Relaxed structures from a DFT study of the etch step *OH + *OH → *O + H2O(g) (H2O forming from OH and a neighbouring OH; once the site has reacted with 2 HCl) on bare tetragonal SrTiO3(001), SrO-ended

They can include metastable forms and reference structures, such as a clean host or a free molecule. Learned potentials proposed many of the starting structures, and made any amorphous part.

A slab (O56Sr24Ti16), relaxed in r2SCAN+rVV10 with the first 40 atoms held:
96
Lattice="11.0046 0 0 0 11.0046 0 0 0 22.5" pbc="T T F"
O 5.495 0.001 6
O 10.998 0.001 6
O 2.754 2.752 6
O 8.257 2.752 6
O 5.495 5.503 6
O 10.998 5.503 6
O 2.754 8.255 6
O 8.257 8.255 6
Sr 2.751 0.003 6.193
Sr 8.253 0.003 6.193
Sr 5.499 2.754 6.193
Sr 11.001 2.754 6.193
Sr 2.751 5.505 6.193
Sr 8.253 5.505 6.193
Sr 5.499 8.256 6.193
Sr 11.001 8.256 6.193
Ti 5.501 0.002 7.918
Ti 11.003 0.002 7.918
Ti 2.749 2.753 7.918
Ti 8.252 2.753 7.918
Ti 5.501 5.505 7.918
Ti 11.003 5.505 7.918
Ti 2.749 8.256 7.918
Ti 8.252 8.256 7.918
O 4.061 1.313 7.957
O 9.564 1.313 7.957
O 1.31 1.441 7.95
O 6.812 1.441 7.95
O 4.188 4.064 7.958
O 9.69 4.064 7.958
O 1.437 4.192 7.951
O 6.939 4.192 7.951
O 4.061 6.816 7.957
O 9.564 6.816 7.957
O 1.31 6.943 7.95
O 6.812 6.943 7.95
O 4.188 9.567 7.958
O 9.69 9.567 7.958
O 1.437 9.694 7.951
O 6.939 9.694 7.951
O 0.002 0.001 9.916
Sr 2.749 0.001 9.917
O 5.504 0.001 9.916
Sr 8.252 0.001 9.917
O 2.745 2.753 9.917
Sr 5.501 2.753 9.917
O 8.248 2.752 9.917
Sr 11.003 2.753 9.917
O 0.002 5.504 9.917
Sr 2.749 5.503 9.917
O 5.505 5.503 9.917
Sr 8.251 5.504 9.917
O 2.745 8.255 9.917
Sr 5.501 8.256 9.917
O 8.247 8.255 9.917
Sr 11.003 8.255 9.917
Ti 5.5 0.002 11.916
Ti 11.003 0.002 11.916
O 1.43 1.32 11.882
O 6.933 1.32 11.882
O 4.181 1.433 11.877
O 9.684 1.433 11.878
Ti 2.749 2.753 11.916
Ti 8.251 2.753 11.916
O 1.317 4.072 11.883
O 6.819 4.071 11.883
O 4.068 4.184 11.878
O 9.571 4.184 11.878
Ti 5.5 5.504 11.916
Ti 11.003 5.504 11.916
O 1.43 6.822 11.882
O 6.933 6.822 11.882
O 4.181 6.935 11.878
O 9.684 6.936 11.877
Ti 2.749 8.255 11.915
Ti 8.251 8.255 11.915
O 1.317 9.573 11.882
O 6.819 9.573 11.882
O 4.068 9.687 11.878
O 9.57 9.687 11.877
Sr 2.75 0.002 13.64
Sr 8.252 0.001 13.64
Sr 5.5 2.751 13.641
Sr 11.001 2.753 13.64
Sr 2.75 5.505 13.641
Sr 8.252 5.505 13.64
Sr 5.499 8.255 13.641
Sr 11.001 8.255 13.64
O 5.498 0.002 13.834
O 11 0 13.834
O 2.752 2.751 13.834
O 8.255 2.751 13.834
O 5.497 5.504 13.834
O 11 5.504 13.834
O 2.752 8.254 13.834
O 8.255 8.255 13.834

A slab (ClHO56Sr24Ti16), relaxed in r2SCAN+rVV10 with the first 40 atoms held:
98
Lattice="11.0046 0 0 0 11.0046 0 0 0 22.5" pbc="T T F"
O 5.495 0.001 6
O 10.998 0.001 6
O 2.754 2.752 6
O 8.257 2.752 6
O 5.495 5.503 6
O 10.998 5.503 6
O 2.754 8.255 6
O 8.257 8.255 6
Sr 2.751 0.003 6.193
Sr 8.253 0.003 6.193
Sr 5.499 2.754 6.193
Sr 11.001 2.754 6.193
Sr 2.751 5.505 6.193
Sr 8.253 5.505 6.193
Sr 5.499 8.256 6.193
Sr 11.001 8.256 6.193
Ti 5.501 0.002 7.918
Ti 11.003 0.002 7.918
Ti 2.749 2.753 7.918
Ti 8.252 2.753 7.918
Ti 5.501 5.505 7.918
Ti 11.003 5.505 7.918
Ti 2.749 8.256 7.918
Ti 8.252 8.256 7.918
O 4.061 1.313 7.957
O 9.564 1.313 7.957
O 1.31 1.441 7.95
O 6.812 1.441 7.95
O 4.188 4.064 7.958
O 9.69 4.064 7.958
O 1.437 4.192 7.951
O 6.939 4.192 7.951
O 4.061 6.816 7.957
O 9.564 6.816 7.957
O 1.31 6.943 7.95
O 6.812 6.943 7.95
O 4.188 9.567 7.958
O 9.69 9.567 7.958
O 1.437 9.694 7.951
O 6.939 9.694 7.951
Sr 2.801 0.002 9.934
O 5.506 0.008 9.911
Sr 8.196 0.003 9.924
O 2.69 2.694 9.924
O 8.271 2.719 9.918
Sr 5.501 2.751 9.928
Sr 10.998 2.805 9.93
O 0.013 5.506 9.91
Sr 2.745 5.508 9.922
O 5.527 5.524 9.888
Sr 8.247 5.497 9.919
Sr 0.005 8.2 9.929
Sr 5.498 8.249 9.92
O 2.714 8.274 9.918
O 8.251 8.26 9.903
O 0.05 0.053 9.973
O 4.077 4.198 11.761
O 4.178 6.938 11.85
Ti 11 11 11.818
Ti 5.494 0 11.926
O 6.931 1.32 11.891
O 4.171 1.421 11.879
Ti 8.263 2.748 11.943
O 1.304 4.059 11.89
O 6.823 4.072 11.852
O 9.565 4.188 11.858
Ti 0.002 5.491 11.93
Ti 5.493 5.491 11.878
O 1.426 6.822 11.895
O 6.93 6.826 11.851
O 9.684 6.934 11.863
Ti 8.248 8.244 11.902
Ti 2.749 8.262 11.941
O 6.82 9.577 11.869
O 4.071 9.684 11.866
O 9.573 9.698 11.852
O 9.707 1.423 11.972
Ti 2.755 2.754 11.956
O 1.299 9.587 11.955
O 1.402 1.293 12.144
Sr 8.229 5.501 13.636
Sr 5.507 8.224 13.635
Sr 5.511 2.784 13.659
Sr 2.801 5.507 13.653
Sr 10.97 8.192 13.671
Sr 8.195 10.96 13.665
Sr 0.016 2.826 13.774
O 8.228 2.809 13.832
O 2.94 2.945 13.781
O 5.489 5.496 13.796
O 10.971 5.492 13.832
O 2.803 8.24 13.833
O 8.23 8.23 13.807
Sr 2.846 11.002 13.785
O 5.49 10.984 13.833
O 10.694 10.696 14.017
H 0.126 0.119 14.779
Cl 1.278 1.267 16.035

A slab (Cl2H2O56Sr24Ti16), relaxed in r2SCAN+rVV10 with the first 40 atoms held:
100
Lattice="11.0046 0 0 0 11.0046 0 0 0 22.5" pbc="T T F"
O 5.495 0.001 6
O 10.998 0.001 6
O 2.754 2.752 6
O 8.257 2.752 6
O 5.495 5.503 6
O 10.998 5.503 6
O 2.754 8.255 6
O 8.257 8.255 6
Sr 2.751 0.003 6.193
Sr 8.253 0.003 6.193
Sr 5.499 2.754 6.193
Sr 11.001 2.754 6.193
Sr 2.751 5.505 6.193
Sr 8.253 5.505 6.193
Sr 5.499 8.256 6.193
Sr 11.001 8.256 6.193
Ti 5.501 0.002 7.918
Ti 11.003 0.002 7.918
Ti 2.749 2.753 7.918
Ti 8.252 2.753 7.918
Ti 5.501 5.505 7.918
Ti 11.003 5.505 7.918
Ti 2.749 8.256 7.918
Ti 8.252 8.256 7.918
O 4.061 1.313 7.957
O 9.564 1.313 7.957
O 1.31 1.441 7.95
O 6.812 1.441 7.95
O 4.188 4.064 7.958
O 9.69 4.064 7.958
O 1.437 4.192 7.951
O 6.939 4.192 7.951
O 4.061 6.816 7.957
O 9.564 6.816 7.957
O 1.31 6.943 7.95
O 6.812 6.943 7.95
O 4.188 9.567 7.958
O 9.69 9.567 7.958
O 1.437 9.694 7.951
O 6.939 9.694 7.951
Sr 2.802 0.01 9.94
Sr 8.199 0.055 9.929
O 2.674 2.678 9.898
O 8.268 2.725 9.912
Sr 0 2.805 9.933
Sr 5.503 2.75 9.935
Sr 2.736 5.517 9.922
Sr 8.244 5.451 9.94
O 10.998 5.526 9.911
O 5.579 5.575 9.899
Sr 0.057 8.196 9.943
O 2.724 8.263 9.911
Sr 5.448 8.252 9.933
O 5.532 10.986 9.912
O 0.041 0.047 9.956
O 8.202 8.215 9.957
O 4.046 4.206 11.67
O 4.195 1.438 11.849
Ti 8.255 8.246 11.807
O 9.538 9.719 11.828
Ti 0.006 11.002 11.807
O 6.953 1.301 11.884
O 9.723 1.444 11.948
Ti 2.773 2.763 11.917
Ti 8.264 2.753 11.949
O 1.286 4.047 11.869
O 6.815 4.058 11.853
O 9.549 4.206 11.861
Ti 5.489 5.479 11.918
O 1.445 6.808 11.896
O 4.205 6.965 11.867
O 9.695 6.974 11.915
O 1.279 9.563 11.918
O 4.048 9.708 11.862
Ti 5.5 10.992 11.949
Ti 10.999 5.49 11.952
Ti 2.761 8.258 11.951
O 6.809 9.535 11.953
O 1.422 1.276 12.089
O 6.977 6.831 12.089
Sr 8.233 0.019 13.687
Sr 5.492 2.76 13.693
O 2.928 2.927 13.748
O 5.323 5.326 13.748
Sr 2.783 5.47 13.675
Sr 0.038 8.214 13.704
Sr 2.842 0.028 13.786
O 5.461 0.02 13.833
Sr 0.054 2.806 13.766
O 8.238 2.79 13.833
Sr 8.226 5.411 13.786
O 10.993 5.467 13.834
Sr 5.445 8.197 13.766
O 2.787 8.263 13.834
O 8.511 8.498 13.964
O 10.757 10.749 13.962
H 0.175 0.159 14.742
H 8.093 8.077 14.743
Cl 1.29 1.277 16.017
Cl 6.97 6.961 16.017

A slab (Cl2H2O56Sr24Ti16), relaxed in r2SCAN+rVV10 with the first 40 atoms held:
100
Lattice="11.0046 0 0 0 11.0046 0 0 0 22.5" pbc="T T F"
O 5.495 0.001 6
O 10.998 0.001 6
O 2.754 2.752 6
O 8.257 2.752 6
O 5.495 5.503 6
O 10.998 5.503 6
O 2.754 8.255 6
O 8.257 8.255 6
Sr 2.751 0.003 6.193
Sr 8.253 0.003 6.193
Sr 5.499 2.754 6.193
Sr 11.001 2.754 6.193
Sr 2.751 5.505 6.193
Sr 8.253 5.505 6.193
Sr 5.499 8.256 6.193
Sr 11.001 8.256 6.193
Ti 5.501 0.002 7.918
Ti 11.003 0.002 7.918
Ti 2.749 2.753 7.918
Ti 8.252 2.753 7.918
Ti 5.501 5.505 7.918
Ti 11.003 5.505 7.918
Ti 2.749 8.256 7.918
Ti 8.252 8.256 7.918
O 4.061 1.313 7.957
O 9.564 1.313 7.957
O 1.31 1.441 7.95
O 6.812 1.441 7.95
O 4.188 4.064 7.958
O 9.69 4.064 7.958
O 1.437 4.192 7.951
O 6.939 4.192 7.951
O 4.061 6.816 7.957
O 9.564 6.816 7.957
O 1.31 6.943 7.95
O 6.812 6.943 7.95
O 4.188 9.567 7.958
O 9.69 9.567 7.958
O 1.437 9.694 7.951
O 6.939 9.694 7.951
Sr 2.796 0.011 9.938
O 5.505 0.002 9.899
Sr 8.204 0.055 9.931
O 2.713 2.676 9.897
O 8.286 2.73 9.915
Sr 5.501 2.755 9.93
Sr 10.992 2.794 9.929
Sr 8.244 5.448 9.933
Sr 2.746 5.507 9.928
O 5.546 5.553 9.894
O 10.955 5.554 9.916
Sr 5.449 8.249 9.924
O 2.727 8.274 9.91
O 0.019 0.038 9.974
Sr 0.049 8.194 9.955
O 8.29 8.2 9.955
O 4.061 4.216 11.748
O 1.287 4.017 11.772
O 6.797 4.046 11.835
Ti 8.255 8.257 11.807
O 6.787 9.538 11.84
Ti 10.999 10.987 11.833
Ti 5.502 0.007 11.916
O 6.955 1.299 11.868
O 4.193 1.443 11.854
Ti 2.76 2.767 11.915
O 9.532 4.234 11.899
Ti 5.514 5.497 11.904
O 1.449 6.807 11.861
O 6.977 6.812 11.939
O 4.199 6.96 11.859
Ti 2.745 8.26 11.937
O 1.264 9.552 11.928
O 4.042 9.704 11.865
O 9.505 9.732 11.866
O 9.732 1.461 11.98
Ti 8.275 2.761 11.964
Ti 0.02 5.483 11.964
O 1.423 1.258 12.106
O 9.686 6.997 12.113
Sr 8.192 0.03 13.7
Sr 5.494 2.778 13.662
Sr 2.813 5.488 13.677
Sr 5.452 8.264 13.66
Sr 2.857 0.022 13.779
O 5.474 0.009 13.809
Sr 0.116 2.81 13.795
O 8.178 2.796 13.836
O 2.891 2.939 13.75
O 0.209 5.356 13.788
Sr 8.237 5.441 13.771
O 5.473 5.454 13.797
Sr 0.11 8.147 13.848
O 2.768 8.245 13.831
O 7.942 8.528 13.965
O 10.712 10.685 13.991
H 8.386 8.122 14.737
H 0.143 0.101 14.76
Cl 1.321 1.217 16.014
Cl 9.437 6.946 16.024

A slab (Cl2O55Sr24Ti16), relaxed in r2SCAN+rVV10 with the first 40 atoms held:
97
Lattice="11.0046 0 0 0 11.0046 0 0 0 22.5" pbc="T T F"
O 5.495 0.001 6
O 10.998 0.001 6
O 2.754 2.752 6
O 8.256 2.752 6
O 5.495 5.503 6
O 10.998 5.503 6
O 2.754 8.255 6
O 8.256 8.255 6
Sr 2.751 0.002 6.193
Sr 8.253 0.002 6.193
Sr 5.499 2.754 6.193
Sr 11.001 2.754 6.193
Sr 2.751 5.505 6.193
Sr 8.253 5.505 6.193
Sr 5.499 8.256 6.193
Sr 11.001 8.256 6.193
Ti 5.501 0.002 7.918
Ti 11.003 0.002 7.918
Ti 2.749 2.753 7.918
Ti 8.252 2.753 7.918
Ti 5.501 5.505 7.918
Ti 11.003 5.505 7.918
Ti 2.749 8.256 7.918
Ti 8.252 8.256 7.918
O 4.061 1.313 7.957
O 9.564 1.313 7.957
O 1.31 1.441 7.95
O 6.812 1.441 7.95
O 4.188 4.064 7.958
O 9.69 4.064 7.958
O 1.437 4.192 7.951
O 6.939 4.192 7.951
O 4.061 6.816 7.957
O 9.564 6.816 7.957
O 1.31 6.943 7.95
O 6.812 6.943 7.95
O 4.188 9.567 7.958
O 9.69 9.567 7.958
O 1.437 9.694 7.951
O 6.939 9.694 7.951
Sr 2.753 0.007 9.948
Sr 8.256 0.076 9.928
Sr 5.493 2.749 9.929
Sr 0.014 2.761 9.932
O 2.737 2.753 9.896
O 8.223 2.776 9.898
Sr 8.252 5.426 9.917
Sr 2.742 5.489 9.933
O 5.575 5.521 9.912
O 10.956 5.543 9.922
Sr 0.08 8.254 9.95
O 2.729 8.292 9.91
Sr 5.428 8.267 9.919
O 5.541 10.945 9.931
O 10.993 10.943 9.923
O 8.24 8.253 9.957
O 4.198 1.443 11.823
O 9.672 1.459 11.782
O 4.073 4.186 11.836
O 1.429 6.813 11.837
O 4.218 6.936 11.774
Ti 8.259 8.257 11.751
O 1.438 1.309 11.861
O 6.942 1.316 11.874
Ti 2.74 2.73 11.904
Ti 8.258 2.746 11.901
O 1.313 4.068 11.854
O 6.827 4.079 11.887
O 9.563 4.204 11.876
Ti 5.491 5.5 11.92
Ti 2.754 8.241 11.934
O 4.067 9.682 11.929
Ti 0.004 5.527 11.96
O 6.978 6.852 12.042
O 1.31 9.561 12.016
O 9.519 9.675 12.003
Ti 5.485 11.003 11.975
Ti 10.996 11.001 11.96
O 9.659 6.985 12.056
O 6.846 9.533 12.069
Sr 5.466 2.755 13.648
Sr 8.266 0.128 13.708
Sr 0.003 2.757 13.659
Sr 8.252 5.386 13.681
Sr 2.758 5.452 13.667
Sr 5.381 8.197 13.707
Sr 2.721 0.036 13.834
O 5.45 0.111 13.842
O 10.873 0.202 13.777
O 2.774 2.748 13.804
O 8.274 2.75 13.822
O 0.059 5.454 13.84
O 5.428 5.475 13.819
O 2.851 8.021 13.769
Sr 0.219 8.284 13.922
Cl 8.247 8.245 14.843
Cl 1.541 9.723 16.13

A slab (Cl2O55Sr24Ti16), relaxed in r2SCAN+rVV10 with the first 40 atoms held:
97
Lattice="11.0046 0 0 0 11.0046 0 0 0 22.5" pbc="T T F"
O 5.5 0 6
O 11 0 6
O 2.75 2.75 6
O 8.26 2.75 6
O 5.5 5.5 6
O 11 5.5 6
O 2.75 8.25 6
O 8.26 8.25 6
Sr 2.75 0 6.19
Sr 8.25 0 6.19
Sr 5.5 2.75 6.19
Sr 11 2.75 6.19
Sr 2.75 5.5 6.19
Sr 8.25 5.5 6.19
Sr 5.5 8.26 6.19
Sr 11 8.26 6.19
Ti 5.5 0 7.92
Ti 11 0 7.92
Ti 2.75 2.75 7.92
Ti 8.25 2.75 7.92
Ti 5.5 5.5 7.92
Ti 11 5.5 7.92
Ti 2.75 8.26 7.92
Ti 8.25 8.26 7.92
O 4.06 1.31 7.96
O 9.56 1.31 7.96
O 1.31 1.44 7.95
O 6.81 1.44 7.95
O 4.19 4.06 7.96
O 9.69 4.06 7.96
O 1.44 4.19 7.95
O 6.94 4.19 7.95
O 4.06 6.82 7.96
O 9.56 6.82 7.96
O 1.31 6.94 7.95
O 6.81 6.94 7.95
O 4.19 9.57 7.96
O 9.69 9.57 7.96
O 1.44 9.69 7.95
O 6.94 9.69 7.95
Sr 8.254 0.082 9.931
O 2.718 2.721 9.893
O 8.243 2.743 9.913
Sr 0.007 2.753 9.945
Sr 5.504 2.75 9.936
Sr 8.253 5.424 9.918
Sr 2.732 5.51 9.927
O 5.577 5.566 9.918
O 10.969 5.551 9.927
Sr 0.074 8.242 9.931
O 2.744 8.25 9.915
O 8.207 8.214 9.941
Sr 5.42 8.259 9.921
O 5.555 10.956 9.93
O 10.991 10.994 9.917
Sr 2.75 0.016 9.956
O 4.071 4.217 11.747
Ti 8.246 8.25 11.728
O 4.211 1.448 11.832
O 1.298 4.056 11.849
O 6.957 1.299 11.894
O 9.702 1.45 11.89
Ti 2.766 2.762 11.902
Ti 8.278 2.75 11.94
O 6.817 4.066 11.885
O 9.538 4.215 11.86
Ti 5.497 5.498 11.93
O 1.425 6.818 11.897
O 4.189 6.951 11.875
Ti 2.748 8.275 11.933
O 1.298 9.547 11.862
O 4.068 9.686 11.886
O 9.5 9.658 11.913
Ti 0.009 0 11.951
Ti 5.49 0.012 11.968
O 1.452 1.298 11.977
Ti 0.009 5.479 11.971
O 6.965 6.845 12.065
O 9.647 6.98 12.063
O 6.839 9.521 12.065
Sr 8.28 0.104 13.699
Sr 5.475 2.769 13.68
O 2.897 2.898 13.74
Sr 8.263 5.382 13.696
Sr 2.774 5.471 13.667
Sr 5.38 8.25 13.695
Sr 0.115 8.275 13.71
O 5.434 0.062 13.845
O 8.253 2.761 13.841
O 0.038 5.419 13.844
O 5.413 5.432 13.824
O 2.749 8.255 13.84
O 10.894 10.875 13.776
Sr 2.73 0.088 13.868
Sr 0.12 2.7 13.857
Cl 8.243 8.247 14.869
Cl 1.421 1.391 16.138

A slab (Cl2O55Sr24Ti16), relaxed in r2SCAN+rVV10 with the first 40 atoms held:
97
Lattice="11.0046 0 0 0 11.0046 0 0 0 22.5" pbc="T T F"
O 5.495 0.001 6
O 10.998 0.001 6
O 2.754 2.752 6
O 8.257 2.752 6
O 5.495 5.503 6
O 10.998 5.503 6
O 2.754 8.255 6
O 8.257 8.255 6
Sr 2.751 0.003 6.193
Sr 8.253 0.003 6.193
Sr 5.499 2.754 6.193
Sr 11.001 2.754 6.193
Sr 2.751 5.505 6.193
Sr 8.253 5.505 6.193
Sr 5.499 8.256 6.193
Sr 11.001 8.256 6.193
Ti 5.501 0.002 7.918
Ti 11.003 0.002 7.918
Ti 2.749 2.753 7.918
Ti 8.252 2.753 7.918
Ti 5.501 5.505 7.918
Ti 11.003 5.505 7.918
Ti 2.749 8.256 7.918
Ti 8.252 8.256 7.918
O 4.061 1.313 7.957
O 9.564 1.313 7.957
O 1.31 1.441 7.95
O 6.812 1.441 7.95
O 4.188 4.064 7.958
O 9.69 4.064 7.958
O 1.437 4.192 7.951
O 6.939 4.192 7.951
O 4.061 6.816 7.957
O 9.564 6.816 7.957
O 1.31 6.943 7.95
O 6.812 6.943 7.95
O 4.188 9.567 7.958
O 9.69 9.567 7.958
O 1.437 9.694 7.951
O 6.939 9.694 7.951
Sr 2.825 0.004 9.917
O 5.481 0.026 9.898
O 2.729 2.682 9.912
O 8.309 2.717 9.931
Sr 5.502 2.76 9.929
Sr 10.988 2.821 9.918
Sr 2.763 5.511 9.932
O 5.505 5.514 9.897
Sr 8.246 5.5 9.947
O 10.97 5.52 9.911
Sr 5.492 8.241 9.927
O 2.706 8.303 9.923
O 8.308 8.266 9.923
Sr 8.177 11 9.929
O 0.008 0.008 9.957
Sr -0.001 8.174 9.951
O 1.293 4.011 11.781
O 6.789 4.033 11.827
O 4.047 4.198 11.834
O 1.466 6.799 11.836
O 6.768 9.561 11.786
Ti 11.001 10.997 11.751
O 6.957 1.29 11.874
O 4.194 1.445 11.884
Ti 2.753 2.762 11.921
O 9.552 4.211 11.934
Ti 0.012 5.5 11.935
Ti 5.523 5.514 11.905
O 6.969 6.791 11.87
O 4.206 6.96 11.855
O 4.026 9.715 11.875
Ti 5.507 10.998 11.9
O 1.424 1.25 12.04
Ti 8.254 2.768 11.974
O 9.722 6.969 12.012
Ti 2.725 8.25 11.961
Ti 8.259 8.264 11.961
O 9.554 9.767 11.993
O 9.748 1.431 12.06
O 1.239 9.57 12.064
Sr 5.495 2.787 13.651
Sr 0.057 2.875 13.71
Sr 2.806 5.498 13.671
Sr 5.501 8.251 13.661
Sr 2.867 11.003 13.687
Sr 8.123 10.996 13.718
O 2.779 2.823 13.819
O 8.143 2.797 13.843
O 0.23 5.407 13.772
O 5.502 5.475 13.805
Sr 8.215 5.525 13.835
O 2.802 8.194 13.841
O 8.058 8.39 13.779
O 5.502 10.984 13.823
Sr 10.976 8.029 13.937
Cl 0.005 0.009 14.843
Cl 9.52 6.715 16.138
